Relaxed surfaces of CuSeF (P-1)

Miller indices refer to the conventional cell with roughly a = 3.5 Å, b = 4.7 Å, c = 5.8 Å, alpha = 83.2°, beta = 84.7°, gamma = 89.6°. A slab's termination, or an adsorbate's site, needn't be the most stable one. Unless it was free, the lattice is the bulk crystal's, which may come from another functional.

A (012) slab (32 Cu, 32 F and 32 Se atoms), relaxed in r2SCAN with the first 44 atoms held:
96
Lattice="7.1128 0 0 -1.3334 20.4356 0 0 0 24.742" pbc="T T F"
F 2.333 0.386 10.945
F 5.89 0.386 10.945
Se 0.66 5.315 10.888
Se 4.217 5.315 10.888
F 1.667 10.603 10.945
F 5.223 10.603 10.945
Se -0.006 15.533 10.888
Se 3.55 15.533 10.888
Cu 0.363 9.274 11.046
Cu 3.919 9.274 11.046
Cu -0.304 19.492 11.046
Cu 3.252 19.492 11.046
F 2.615 7.944 11.146
F 6.171 7.944 11.146
F 1.948 18.162 11.146
F 5.505 18.162 11.146
Se 0.731 3.015 11.203
Se 4.288 3.015 11.203
Se 0.065 13.233 11.203
Se 3.621 13.233 11.203
Cu 2.444 6.114 12.371
Cu 6 6.114 12.371
Cu 1.777 16.332 12.371
Cu 5.333 16.332 12.371
Se 0.6 9.213 13.539
Se 4.156 9.213 13.539
Se -0.067 19.431 13.539
Se 3.489 19.431 13.539
F 2.273 4.284 13.596
F 5.829 4.284 13.596
F 1.606 14.502 13.596
F 5.162 14.502 13.596
Cu 0.968 2.954 13.696
Cu 4.525 2.954 13.696
Cu 0.302 13.172 13.696
Cu 3.858 13.172 13.696
F 3.221 1.625 13.797
F 6.777 1.625 13.797
F 2.554 11.842 13.797
F 6.11 11.842 13.797
Se 0.671 6.913 13.854
Se 4.227 6.913 13.854
Se 0.004 17.131 13.854
Se 3.56 17.131 13.854
F 1.453 6.525 7.894
F 0.786 16.742 7.894
F 5.399 6.513 8.032
F 4.732 16.73 8.032
Se 4.269 1.409 8.228
Se 0.78 1.459 8.237
Se 3.603 11.627 8.228
Se 0.113 11.677 8.237
Cu 1.934 8.301 8.299
Cu 1.267 18.519 8.299
F 2.748 4.048 8.421
Cu 4.082 5.286 8.44
F 2.082 14.266 8.421
Cu 3.416 15.504 8.44
F 6.02 4.004 8.483
Cu 0.038 5.481 8.517
F 5.353 14.221 8.483
Cu -0.629 15.699 8.517
Se -0.049 9.424 8.592
Se 3.878 9.369 8.562
Se -0.715 19.641 8.592
Se 3.211 19.586 8.562
Cu 6.071 2.186 9.727
Cu 5.404 12.404 9.727
Cu 2.525 2.196 9.75
Cu 1.858 12.414 9.75
Cu 2.373 10.042 15.015
Cu 5.919 10.032 14.992
Cu 1.706 20.26 15.015
Cu 5.253 20.25 14.992
Se 1.38 2.805 16.15
Se 4.566 2.86 16.18
Cu 1.293 6.747 16.225
Se 0.713 13.022 16.15
Se 3.899 13.077 16.18
Cu 0.627 16.965 16.225
Cu 4.361 6.942 16.302
F 2.424 8.224 16.259
F 5.695 8.18 16.321
Cu 3.695 17.16 16.302
F 1.757 18.442 16.259
F 5.029 18.398 16.321
Cu 6.51 3.927 16.443
Cu 5.843 14.144 16.443
Se 1.218 0.552 16.505
Se 4.841 0.601 16.514
Se 0.551 10.769 16.505
Se 4.174 10.819 16.514
F 3.045 5.715 16.71
F 2.378 15.933 16.71
F -0.122 5.704 16.848
F -0.789 15.921 16.848

A (001) slab (4 Cu, 4 F and 4 Se atoms, net moment 0.1 μB), relaxed in r2SCAN with the first 6 atoms held:
12
Lattice="3.5564 0 0 -0.0608 4.714 0 0 0 24.3652" pbc="T T F"
Se 1.327 3.308 9.996
Cu 3.171 0.089 10.773
Se 1.398 1.584 11.55
F 2.939 3.978 12.815
Cu 1.635 2.935 13.646
F 0.331 1.892 14.476
F 2.426 2.675 7.114
Cu 0.867 2.079 7.883
F 3.336 0.88 8.797
Se 1.899 4.204 15.834
Cu 0.173 1.066 16.381
Se 1.956 2.421 17.343
